Relaxed structures from a DFT study of these cases:
- an O vacancy with added F near the interface of amorphous HfO2 on amorphous InGa3Zn2O8
- an O vacancy near the interface of amorphous HfO2 on amorphous InGa3Zn2O8

They can include metastable forms and reference structures, such as a clean host or a free molecule. Learned potentials proposed many of the starting structures, and made any amorphous part.

A periodic cell (FGa30Hf40In10O159Zn20, charge +1), relaxed in r2SCAN:
260
Lattice="11 0 0 0 11 0 0 0 25.96" pbc="T T T"
Ga 0.845 4.828 0.227
O 0.625 1.314 0.367
Ga 1.823 9.321 0.55
O 4.522 5.713 0.696
O 4.288 10.971 0.659
O 0.592 7.976 0.784
O 3.476 8.432 0.896
Zn 4.771 1.868 1.007
O 10.255 5.804 0.971
In 9.726 2.421 1.095
O 7.667 9.952 1.329
Zn 7.269 0.842 1.725
O 1.834 5.487 1.698
O 7.181 5.846 1.706
Zn 7.084 7.952 1.797
In 9.77 9.821 1.836
O 1.025 10.333 1.92
Ga 1.397 1.272 2.121
O 6.227 2.591 2.15
Zn 5.75 4.545 2.134
Ga 4.506 9.752 2.094
O 3.153 2.006 2.178
Ga 0.509 6.759 2.283
O 9.056 7.784 2.304
O 0.587 3.02 2.373
O 9.329 0.851 2.477
Ga 8.897 5.573 2.526
In 3.47 6.754 2.451
O 8.883 3.693 2.558
Zn 2.643 3.819 2.706
O 5.235 8.056 2.855
O 5.759 0.037 2.994
O 1.709 7.844 3.158
O 4.249 4.898 3.364
O 3.333 10.143 3.462
O 10.587 5.779 3.57
Zn 4.042 0.981 3.709
Zn 7.576 2.807 3.653
Ga 1.495 9.648 3.729
Ga 0.181 4.054 3.888
O 10.31 9.63 3.983
O 1.174 0.736 4.052
O 8.161 6.051 4.261
In 10.089 0.783 4.511
In 9.075 7.932 4.479
Ga 6.747 10.629 4.471
O 1.914 4.26 4.561
Ga 5.455 7.861 4.712
O 7.112 8.864 4.673
O 8.015 0.969 4.928
O 3.477 6.895 4.87
O 10.249 2.95 5.026
O 6.583 3.558 5.07
Ga 3.478 5.048 5.164
O 3.682 1.939 5.272
Ga 7.218 5.177 5.531
O 1.637 9.324 5.597
O 5.893 6.415 5.719
O 5.883 0.208 5.988
In 1.912 1.188 6.024
Ga 2.774 8.023 6.128
Zn 5.061 2.882 6.157
O 4.592 8.674 6.347
O 9.753 7.882 6.444
O 10.823 0.299 6.547
Zn 0.033 9.292 6.695
Ga 7.456 1.084 6.771
Ga 10.468 3.38 6.798
O 4.079 4.511 6.838
Ga 4.762 10.353 7.135
O 7.955 5.177 7.245
O 1.068 2.614 7.311
O 10.555 5.129 7.282
Zn 5.678 7.213 7.418
O 3.056 10.994 7.416
O 9.098 2.294 7.544
O 6.312 2.313 7.555
Ga 9.137 6.598 7.609
O 2.059 7.431 7.716
O 8.325 10.729 7.777
Ga 9.937 0.617 8.192
O 7.421 7.624 8.24
Zn 0.949 5.876 8.257
In 7.71 3.592 8.636
O 5.795 10.384 8.641
O 0.426 9.804 8.662
Ga 4.219 4.652 8.769
O 4.564 6.634 8.887
Ga 7.472 9.398 8.869
Ga 2.226 10.321 8.925
Zn 1.784 2.631 9.021
Zn 5.458 1.536 9.17
O 3.779 2.865 9.168
O 10.221 6.891 9.195
Ga 2.873 7.381 9.46
O 6.035 4.603 9.587
O 2.377 5.458 9.588
O 3.49 9.165 9.614
O 1.976 0.77 9.985
O 9.931 0.984 10.016
O 7.209 2.005 10.023
Ga 10.75 8.675 10.013
O 8.978 9.295 10.136
In 6.336 6.63 10.199
O 8.885 4.155 10.407
O 6.456 8.817 10.504
O 1.36 7.831 10.614
O 1.089 3.14 10.735
Ga 9.567 5.866 10.654
Ga 4.907 9.898 10.687
O 4.86 0.727 10.797
Ga 8.335 0.913 10.988
Zn 0.502 0.442 11.135
In 3.321 1.993 11.243
O 8.16 6.835 11.208
Zn 7.168 3.44 11.444
Ga 1.814 4.789 11.368
O 3.5 4.032 11.707
O 10.995 5.367 11.678
Ga 7.99 8.761 11.703
O 5.045 6.746 11.854
O 0.12 9.607 11.878
In 10.227 3.163 11.996
O 7.752 10.643 12.188
O 4.607 9.463 12.439
O 8.296 2.105 12.464
Ga 4.678 5.122 12.498
Ga 1.168 8.062 12.513
O 10.877 1.268 12.776
O 6.216 4.183 12.837
O 2.713 0.947 12.937
O 2.138 6.347 12.853
Zn 5.709 8.081 13.209
O 1.22 3.709 13.314
O 10.618 7.436 13.439
O 7.625 8.226 13.424
Zn 10.353 10.391 13.468
Zn 3.485 10.281 13.655
O 9.653 4.273 13.759
Hf 0.268 5.539 13.855
Hf 7.373 0.756 14.006
Hf 1.402 1.907 14.095
O 2.146 8.662 14.084
O 5.643 1.953 14.387
O 4.359 5.252 14.379
Zn 8.912 7.357 14.551
Hf 3.206 6.929 14.722
O 8.909 10.629 14.731
Hf 5.824 3.947 14.868
O 4.934 7.977 14.989
O 0.556 10.933 15.104
O 8.305 2.1 15.312
O 6.128 10.645 15.286
O 1.682 5.678 15.373
O 2.783 2.347 15.54
O 7.357 5 15.522
O 0.002 2.396 15.581
O 10.096 5.924 15.622
O 3.365 10.628 15.575
Hf 9.3 3.935 15.764
Hf 4.633 1.165 16.022
Hf 9.834 0.844 16.093
Hf 1.639 9.54 16.145
O 7.876 7.692 16.27
Hf 6.128 8.929 16.462
O 2.708 7.688 16.625
O 5.175 3.321 16.651
O 0.003 8.15 16.675
O 0.027 4.154 17.109
Hf 0.719 6.253 17.073
Hf 1.798 3.025 17.191
Hf 7.178 5.95 17.421
O 5.476 7.128 17.507
O 10.163 10.433 17.519
O 5.875 1.049 17.617
O 8.543 4.401 17.608
Hf 9.227 8.566 17.752
O 7.547 9.75 17.825
O 9.437 1.88 17.869
O 2.143 10.142 17.912
O 3.428 1.913 17.979
O 2.235 4.845 18.042
O 5.002 9.572 18.069
O 0.946 1.766 18.517
Hf 3.723 7.984 18.469
Hf 5.27 2.745 18.68
F 6.116 4.72 18.739
O 8.325 6.937 18.7
Hf 10.02 3.682 18.893
O 10.767 5.809 18.908
O 1.686 7.517 19.006
Hf 10.098 0.482 19.249
Hf 6.435 10.895 19.247
Hf 2.667 0.507 19.339
O 10.181 8.508 19.535
O 6.938 2.113 19.731
O 3.861 6.392 19.758
Hf 1.754 5.628 19.929
O 4.643 0.941 19.998
O 3.234 9.414 20.116
O 8.388 10.801 20.118
O 8.767 4.562 20.19
O 0.788 10.855 20.238
O 0.68 3.921 20.302
O 4.486 3.535 20.421
O 9.813 2.129 20.483
Hf 9.483 6.504 20.453
Hf 0.999 8.807 20.538
O 6.16 9.758 20.98
O 2.392 1.766 21.08
Hf 7.632 3.217 21.279
O 0.405 6.832 21.277
O 8.077 7.698 21.302
Hf 4.607 5.355 21.403
Hf 0.542 2.316 21.545
O 6.616 4.927 21.805
O 2.556 5.526 21.798
Hf 8.147 9.636 21.828
Hf 4.362 9.073 21.88
Hf 4.241 2.023 21.976
O 10.297 9.487 21.951
O 5.29 7.211 22.062
O 2.285 8.432 22.188
O 9.133 5.674 22.422
O 6.243 2.143 22.495
O 4.194 10.992 22.51
O 4.207 3.955 22.948
Hf 7.26 6.662 22.914
O 8.687 2.826 22.965
O 0.452 3.489 23.133
Hf 1.588 6.767 23.12
O 0.451 0.932 23.214
O 7.282 8.667 23.509
O 8.69 10.765 23.513
Hf 10.682 10.155 23.771
Hf 9.619 4.406 23.918
O 3.157 1.718 24.035
O 0.274 8.186 23.976
O 4.303 8.944 24.017
Hf 7.11 2.175 24.416
O 5.81 5.931 24.421
O 3.116 6.356 24.381
O 0.302 5.784 24.547
Hf 3.912 10.877 24.567
O 6.067 0.287 24.666
Hf 1.257 2.187 24.663
O 8.515 6.452 24.692
Hf 4.128 4.459 24.868
O 1.914 10.258 24.944
O 8.013 3.888 25.109
Hf 7.499 9.952 25.166
Hf 4.656 7.449 25.326
O 5.414 2.969 25.409
Hf 10.165 7.349 25.434
O 10.658 3.482 25.53
O 2.314 3.816 25.506
O 9.605 9.403 25.544
Zn 7.173 5.466 25.809
O 8.203 1.237 25.886
O 6.327 8.338 25.949

A periodic cell (FGa30Hf40In10O159Zn20, net moment 1 μB), relaxed in r2SCAN:
260
Lattice="11 0 0 0 11 0 0 0 25.96" pbc="T T T"
Ga 0.839 4.851 0.214
O 0.63 1.338 0.36
Ga 1.816 9.349 0.543
O 4.274 10.992 0.644
O 4.505 5.742 0.679
O 0.597 7.989 0.761
O 3.466 8.459 0.888
Zn 4.766 1.888 1.008
O 10.25 5.825 0.953
In 9.728 2.44 1.098
O 7.664 9.974 1.315
Zn 7.272 0.861 1.73
O 1.827 5.501 1.685
O 7.167 5.866 1.702
Zn 7.072 7.975 1.795
In 9.762 9.837 1.84
O 1.011 10.35 1.91
Ga 1.391 1.288 2.126
O 6.229 2.602 2.137
Ga 4.496 9.773 2.089
O 3.146 2.024 2.17
Zn 5.76 4.552 2.159
Ga 0.502 6.775 2.271
O 9.048 7.798 2.292
O 0.575 3.034 2.372
O 9.32 0.869 2.474
O 8.867 3.713 2.543
Ga 8.887 5.592 2.523
In 3.464 6.768 2.454
Zn 2.636 3.836 2.702
O 5.226 8.072 2.846
O 5.748 0.049 2.988
O 1.701 7.86 3.143
O 4.244 4.908 3.357
O 3.317 10.162 3.451
O 10.581 5.793 3.556
Zn 4.037 0.998 3.707
Zn 7.584 2.804 3.66
Ga 1.483 9.66 3.73
Ga 0.174 4.068 3.893
O 1.167 0.748 4.047
O 10.309 9.638 3.98
O 8.153 6.059 4.258
In 10.083 0.793 4.522
In 9.067 7.942 4.482
Ga 6.736 10.64 4.471
O 1.91 4.273 4.553
Ga 5.447 7.871 4.71
O 7.104 8.872 4.66
O 8.005 0.983 4.929
O 3.464 6.897 4.866
O 10.227 2.968 5.024
O 6.568 3.57 5.055
Ga 3.479 5.048 5.168
O 3.683 1.954 5.269
Ga 7.211 5.182 5.531
O 1.625 9.321 5.596
O 5.886 6.423 5.716
O 5.883 0.202 6.002
In 1.912 1.201 6.025
Ga 2.761 8.021 6.131
Zn 5.066 2.885 6.166
O 4.581 8.672 6.351
O 9.735 7.89 6.452
O 10.818 0.314 6.559
Zn 0.014 9.306 6.689
Ga 7.459 1.079 6.781
Ga 10.456 3.383 6.801
O 4.08 4.513 6.847
Ga 4.754 10.349 7.144
O 1.078 2.651 7.296
O 10.539 5.138 7.277
O 7.934 5.176 7.252
Zn 5.666 7.211 7.422
O 3.048 10.996 7.418
O 6.313 2.309 7.566
O 9.102 2.294 7.568
Ga 9.128 6.593 7.61
O 2.05 7.425 7.723
O 8.321 10.729 7.803
Ga 9.935 0.614 8.223
Zn 0.947 5.862 8.249
O 7.409 7.619 8.263
In 7.705 3.588 8.649
O 0.397 9.807 8.672
O 5.781 10.374 8.661
Ga 4.219 4.638 8.78
O 4.563 6.622 8.901
Ga 7.466 9.394 8.89
Ga 2.207 10.307 8.913
Zn 1.778 2.612 9.009
Zn 5.462 1.515 9.182
O 3.779 2.842 9.165
O 10.21 6.884 9.207
Ga 2.865 7.368 9.464
O 6.033 4.583 9.627
O 2.372 5.445 9.595
O 3.475 9.154 9.605
O 1.965 0.749 9.99
O 7.201 1.997 10.05
Ga 10.731 8.659 10.01
O 9.911 0.993 10.063
In 6.344 6.622 10.2
O 8.966 9.297 10.168
O 8.879 4.143 10.439
O 6.454 8.811 10.533
O 1.345 7.827 10.623
O 1.109 3.111 10.742
Ga 9.57 5.86 10.669
Ga 4.892 9.88 10.679
O 4.873 0.709 10.829
Ga 8.302 0.89 11.024
Zn 0.492 0.422 11.147
In 3.316 1.975 11.221
O 8.164 6.826 11.237
Ga 1.83 4.765 11.367
Zn 7.16 3.441 11.462
O 3.523 4.013 11.699
O 0.005 5.33 11.676
Ga 7.986 8.748 11.738
O 5.073 6.696 11.874
O 0.107 9.604 11.906
In 10.224 3.133 11.966
O 7.751 10.628 12.253
O 4.542 9.39 12.411
O 8.265 2.086 12.507
Ga 4.702 5.075 12.517
Ga 1.132 8.042 12.514
O 10.897 1.279 12.805
O 2.739 0.927 12.934
O 6.23 4.136 12.909
O 2.138 6.338 12.861
Zn 5.691 8.058 13.199
O 1.285 3.706 13.311
O 10.586 7.388 13.42
O 7.602 8.205 13.458
Zn 10.326 10.398 13.473
Zn 3.426 10.223 13.612
O 9.71 4.209 13.771
Hf 0.282 5.513 13.844
Hf 7.39 0.783 14.069
Hf 1.451 1.917 14.081
O 2.092 8.629 14.103
O 4.35 5.235 14.395
Zn 8.853 7.256 14.558
O 5.667 2.017 14.658
Hf 3.185 6.906 14.719
O 8.906 10.65 14.767
Hf 5.853 4.016 14.953
O 4.917 7.94 14.987
O 0.557 10.907 15.093
O 8.38 2.111 15.341
O 6.098 10.616 15.271
O 1.686 5.633 15.38
O 2.893 2.343 15.518
O 7.462 5.069 15.45
O 3.332 10.537 15.533
O 0.142 2.377 15.643
O 10.115 5.918 15.614
Hf 9.302 3.963 15.778
Hf 9.898 0.849 16.109
Hf 4.572 1 16.073
Hf 1.577 9.493 16.145
O 7.836 7.64 16.287
Hf 6.129 8.881 16.437
O 2.672 7.665 16.622
O 10.972 8.132 16.68
O 5.525 4.012 16.957
Hf 1.809 3.039 17.139
O 0.008 4.157 17.125
Hf 0.713 6.244 17.069
Hf 7.048 5.821 17.459
O 10.158 10.406 17.51
O 5.938 1.21 17.577
O 8.492 4.347 17.631
O 5.442 7.188 17.556
Hf 9.165 8.517 17.747
O 7.524 9.739 17.82
O 9.495 1.862 17.887
O 3.532 1.982 17.902
O 2.187 10.124 17.884
O 2.22 4.857 18.031
O 4.962 9.702 17.957
O 1.051 1.75 18.461
Hf 3.688 8.062 18.453
Hf 5.333 2.88 18.691
O 8.278 6.881 18.691
Hf 10.022 3.677 18.908
O 10.758 5.818 18.907
O 1.661 7.549 18.999
F 6.232 4.9 19.187
Hf 6.415 10.957 19.201
Hf 10.09 0.44 19.256
Hf 2.694 0.538 19.295
O 10.137 8.509 19.53
O 6.948 2.177 19.741
O 3.826 6.443 19.737
Hf 1.749 5.65 19.916
O 4.654 0.959 19.966
O 3.254 9.442 20.096
O 8.358 10.833 20.096
O 8.809 4.553 20.229
O 0.813 10.847 20.19
O 0.706 3.917 20.28
O 4.444 3.544 20.414
Hf 9.456 6.519 20.441
O 9.87 2.103 20.464
Hf 0.978 8.815 20.53
O 6.147 9.784 20.93
O 2.4 1.748 21.056
Hf 7.605 3.276 21.307
O 0.391 6.839 21.268
O 8.064 7.721 21.303
Hf 4.615 5.39 21.356
Hf 0.563 2.326 21.539
O 2.566 5.555 21.78
Hf 8.118 9.659 21.808
O 6.602 4.947 21.878
Hf 4.364 9.097 21.865
O 10.284 9.528 21.917
Hf 4.233 2.046 21.976
O 5.285 7.235 22.04
O 2.276 8.454 22.161
O 9.115 5.706 22.431
O 4.206 0.012 22.499
O 6.233 2.158 22.493
O 4.204 3.987 22.928
Hf 7.248 6.694 22.931
O 8.686 2.843 22.955
O 0.447 3.509 23.12
Hf 1.584 6.787 23.105
O 0.449 0.95 23.204
O 7.245 8.71 23.489
O 8.679 10.783 23.491
Hf 10.668 10.175 23.752
Hf 9.618 4.425 23.908
O 0.26 8.207 23.944
O 3.148 1.737 24.005
O 4.287 8.964 24.003
Hf 7.098 2.198 24.418
O 5.799 5.966 24.421
O 3.107 6.386 24.365
O 0.293 5.805 24.527
Hf 3.903 10.894 24.557
O 6.058 0.312 24.659
Hf 1.253 2.208 24.658
O 8.494 6.502 24.7
Hf 4.127 4.492 24.851
O 1.904 10.279 24.928
O 8.003 3.921 25.088
Hf 7.492 9.979 25.159
Hf 4.641 7.476 25.333
O 5.404 2.993 25.394
Hf 10.162 7.375 25.423
O 10.652 3.501 25.52
O 2.308 3.841 25.479
O 9.6 9.425 25.521
Zn 7.161 5.489 25.809
O 8.202 1.258 25.867
O 6.316 8.368 25.937

A periodic cell (FGa30Hf40In10O159Zn20, charge +1), relaxed in r2SCAN:
260
Lattice="11 0 0 0 11 0 0 0 25.96" pbc="T T T"
Ga 0.839 4.85 0.212
O 0.626 1.337 0.376
Ga 1.809 9.353 0.553
O 4.506 5.734 0.703
O 4.274 10.986 0.661
O 0.551 8.029 0.803
O 3.452 8.452 0.903
Zn 4.762 1.883 1.005
O 10.25 5.83 0.96
In 9.733 2.433 1.104
O 7.668 9.968 1.324
Zn 7.269 0.855 1.727
O 1.821 5.504 1.688
O 7.167 5.859 1.707
Zn 7.068 7.968 1.793
In 9.766 9.823 1.838
O 1.02 10.357 1.933
Ga 1.394 1.286 2.134
O 6.219 2.605 2.146
Zn 5.728 4.56 2.114
Ga 4.493 9.767 2.097
O 3.148 2.021 2.184
Ga 0.499 6.774 2.279
O 9.029 7.79 2.319
O 0.58 3.029 2.388
O 9.325 0.859 2.482
Ga 8.885 5.593 2.526
In 3.46 6.763 2.456
O 8.877 3.711 2.554
Zn 2.626 3.835 2.706
O 5.221 8.068 2.859
O 5.754 0.048 2.997
O 1.702 7.853 3.159
O 4.238 4.901 3.366
O 3.326 10.158 3.472
Zn 7.561 2.835 3.644
O 10.578 5.792 3.565
Zn 4.041 0.998 3.712
Ga 1.489 9.655 3.737
Ga 0.166 4.067 3.899
O 10.301 9.632 3.99
O 1.164 0.743 4.067
O 8.155 6.045 4.274
In 10.079 0.788 4.518
In 9.057 7.935 4.488
Ga 6.735 10.631 4.477
O 1.902 4.271 4.566
Ga 5.441 7.86 4.717
O 7.096 8.865 4.682
O 8.01 0.96 4.944
O 3.47 6.893 4.875
O 10.231 2.958 5.032
O 6.583 3.549 5.088
Ga 3.474 5.044 5.169
O 3.679 1.947 5.28
Ga 7.21 5.174 5.543
O 1.622 9.316 5.603
O 5.886 6.414 5.724
O 5.873 0.203 6
In 1.907 1.195 6.028
Ga 2.758 8.016 6.133
Zn 5.06 2.877 6.176
O 4.577 8.667 6.356
O 9.733 7.879 6.454
O 10.81 0.303 6.561
Zn 0.009 9.296 6.689
Ga 7.452 1.073 6.782
Ga 10.452 3.374 6.806
O 4.078 4.51 6.846
Ga 4.749 10.346 7.142
O 1.065 2.626 7.306
O 10.538 5.124 7.294
O 7.94 5.168 7.263
Zn 5.662 7.207 7.425
O 3.041 10.988 7.415
O 6.31 2.299 7.574
O 9.095 2.287 7.567
Ga 9.123 6.589 7.618
O 2.045 7.416 7.72
O 8.314 10.722 7.799
Ga 9.927 0.605 8.217
Zn 0.939 5.861 8.266
O 7.406 7.615 8.256
In 7.701 3.579 8.657
O 0.395 9.798 8.667
O 5.779 10.368 8.653
Ga 4.215 4.639 8.78
O 4.556 6.622 8.899
Ga 7.459 9.387 8.887
Ga 2.202 10.303 8.913
Zn 1.78 2.619 9.012
Zn 5.461 1.517 9.189
O 3.776 2.844 9.158
O 10.204 6.881 9.208
Ga 2.859 7.364 9.461
O 6.028 4.588 9.603
O 2.371 5.442 9.595
O 3.471 9.149 9.595
O 1.958 0.748 9.979
O 9.914 0.98 10.048
Ga 10.727 8.663 10.017
O 7.199 1.996 10.059
In 6.335 6.617 10.203
O 8.959 9.293 10.159
O 8.876 4.14 10.431
O 6.447 8.806 10.523
O 1.341 7.821 10.615
O 1.118 3.111 10.743
Ga 9.565 5.855 10.674
Ga 4.885 9.874 10.677
O 4.853 0.702 10.813
Ga 8.312 0.89 11.024
Zn 0.496 0.42 11.145
In 3.305 1.974 11.224
O 8.157 6.823 11.224
Ga 1.835 4.768 11.385
Zn 7.182 3.435 11.484
O 3.53 4.009 11.691
O 10.998 5.319 11.672
Ga 7.978 8.749 11.733
O 5.067 6.689 11.871
O 0.098 9.594 11.89
In 10.238 3.133 11.982
O 7.742 10.628 12.24
O 4.54 9.384 12.406
O 8.29 2.082 12.502
Ga 4.705 5.068 12.523
Ga 1.13 8.031 12.511
O 10.903 1.268 12.796
O 2.132 6.321 12.846
O 2.734 0.917 12.926
O 6.233 4.132 12.911
Zn 5.688 8.052 13.201
O 1.276 3.696 13.307
O 10.58 7.38 13.407
O 7.602 8.198 13.448
Zn 10.333 10.392 13.472
Zn 3.427 10.215 13.614
O 9.702 4.21 13.772
Hf 0.275 5.51 13.849
Hf 7.387 0.775 14.074
Hf 1.454 1.905 14.088
O 2.091 8.617 14.09
O 4.348 5.229 14.393
Zn 8.844 7.248 14.562
O 5.667 2.013 14.66
Hf 3.184 6.903 14.72
O 8.908 10.645 14.759
Hf 5.85 4.011 14.962
O 4.916 7.935 14.984
O 0.559 10.904 15.084
O 8.377 2.105 15.339
O 6.1 10.61 15.267
O 1.682 5.632 15.378
O 2.894 2.339 15.516
O 7.46 5.065 15.454
O 3.328 10.531 15.53
O 0.139 2.373 15.64
O 10.111 5.915 15.614
Hf 9.297 3.958 15.786
Hf 9.896 0.845 16.108
Hf 4.571 0.993 16.077
Hf 1.572 9.489 16.151
O 7.834 7.636 16.288
Hf 6.128 8.877 16.442
O 2.672 7.666 16.619
O 10.971 8.125 16.681
O 5.522 4.013 16.961
Hf 1.809 3.036 17.143
O 0.006 4.153 17.125
Hf 0.711 6.238 17.073
Hf 7.046 5.819 17.465
O 10.161 10.402 17.507
O 5.939 1.209 17.577
O 8.49 4.344 17.636
O 5.441 7.188 17.557
Hf 9.164 8.513 17.749
O 7.524 9.736 17.819
O 9.495 1.86 17.884
O 3.532 1.976 17.901
O 2.182 10.122 17.885
O 2.218 4.854 18.033
O 4.958 9.703 17.953
O 1.051 1.75 18.466
Hf 3.687 8.06 18.455
Hf 5.332 2.876 18.693
O 8.276 6.879 18.696
Hf 10.023 3.674 18.913
O 10.757 5.813 18.912
O 1.66 7.545 19
F 6.229 4.897 19.194
Hf 6.414 10.954 19.201
Hf 10.087 0.437 19.255
Hf 2.693 0.535 19.297
O 10.137 8.506 19.534
O 6.946 2.175 19.745
O 3.826 6.44 19.737
Hf 1.749 5.647 19.921
O 4.653 0.957 19.969
O 3.254 9.44 20.097
O 8.356 10.829 20.097
O 8.812 4.551 20.239
O 0.808 10.844 20.193
O 0.707 3.913 20.289
O 4.442 3.538 20.417
Hf 9.454 6.518 20.447
O 9.871 2.099 20.463
Hf 0.976 8.812 20.531
O 6.143 9.78 20.928
O 2.4 1.738 21.062
Hf 7.603 3.273 21.309
O 0.39 6.837 21.274
O 8.061 7.719 21.313
Hf 4.617 5.388 21.352
Hf 0.563 2.318 21.54
O 2.57 5.558 21.784
Hf 8.108 9.659 21.809
O 6.601 4.945 21.886
Hf 4.363 9.095 21.867
O 10.275 9.522 21.925
Hf 4.235 2.041 21.975
O 5.279 7.231 22.047
O 2.276 8.454 22.163
O 9.113 5.707 22.448
O 4.211 0.009 22.51
O 6.233 2.157 22.504
O 4.202 3.982 22.929
Hf 7.241 6.695 22.936
O 8.692 2.83 22.953
O 0.453 3.499 23.128
Hf 1.587 6.79 23.106
O 0.448 0.945 23.213
O 7.221 8.715 23.49
O 8.669 10.782 23.499
Hf 10.658 10.176 23.752
Hf 9.629 4.408 23.897
O 3.151 1.736 24.018
O 0.274 8.213 23.961
O 4.279 8.96 24.013
Hf 7.101 2.2 24.423
O 5.788 5.965 24.434
O 3.097 6.378 24.384
O 0.292 5.805 24.532
Hf 3.907 10.892 24.564
O 6.059 0.316 24.682
Hf 1.255 2.199 24.667
O 8.477 6.544 24.715
Hf 4.123 4.484 24.846
O 1.909 10.289 24.948
O 8.002 3.934 25.072
Hf 7.486 9.968 25.16
Hf 4.631 7.473 25.336
O 5.406 2.997 25.409
Hf 10.163 7.372 25.42
O 10.652 3.5 25.53
O 2.308 3.835 25.492
O 9.592 9.427 25.526
Zn 7.17 5.497 25.807
O 8.202 1.276 25.889
O 6.299 8.372 25.954
